Relaxed crystal structures

Nb5In2 (I4/mmm), relaxed in r2SCAN:
{"group": "I4/mmm", "cell": {"a": 3.467, "c": 22.186}, "sites": [["Nb", "2a", 0, 0, 0], ["In", "4e", 0, 0, 0.1431], ["Nb", "4e", 0, 0, 0.2801], ["Nb", "4e", 0, 0, 0.4344]]}

Ta2Nb6W (P-1), relaxed in r2SCAN:
{"group": "P-1", "cell": {"a": 2.85, "b": 7.148, "c": 8.06, "alpha": 79.01, "beta": 90.07, "gamma": 82.2}, "sites": [["Ta", "2i", 0.1212, 0.6663, 0.555], ["Nb", "2i", 0.225, 0.3301, 0.1099], ["Nb", "2i", 0.3446, 0.9987, 0.6701], ["Nb", "2i", 0.4373, 0.6723, 0.2196], ["W", "1a", 0, 0, 0]]}

Ta2Nb6W (I4/mmm), relaxed in r2SCAN:
{"group": "I4/mmm", "cell": {"a": 3.278, "c": 29.699}, "sites": [["W", "2a", 0, 0, 0], ["Ta", "4e", 0, 0, 0.4471], ["Nb", "4e", 0, 0, 0.1106], ["Nb", "4e", 0, 0, 0.2216], ["Nb", "4e", 0, 0, 0.3342]]}

Nb5In2 (I4/mmm), relaxed in r2SCAN:
{"group": "I4/mmm", "cell": {"a": 3.411, "c": 23.401}, "sites": [["Nb", "2a", 0, 0, 0], ["Nb", "4e", 0, 0, 0.1299], ["In", "4e", 0, 0, 0.294], ["Nb", "4e", 0, 0, 0.4304]]}
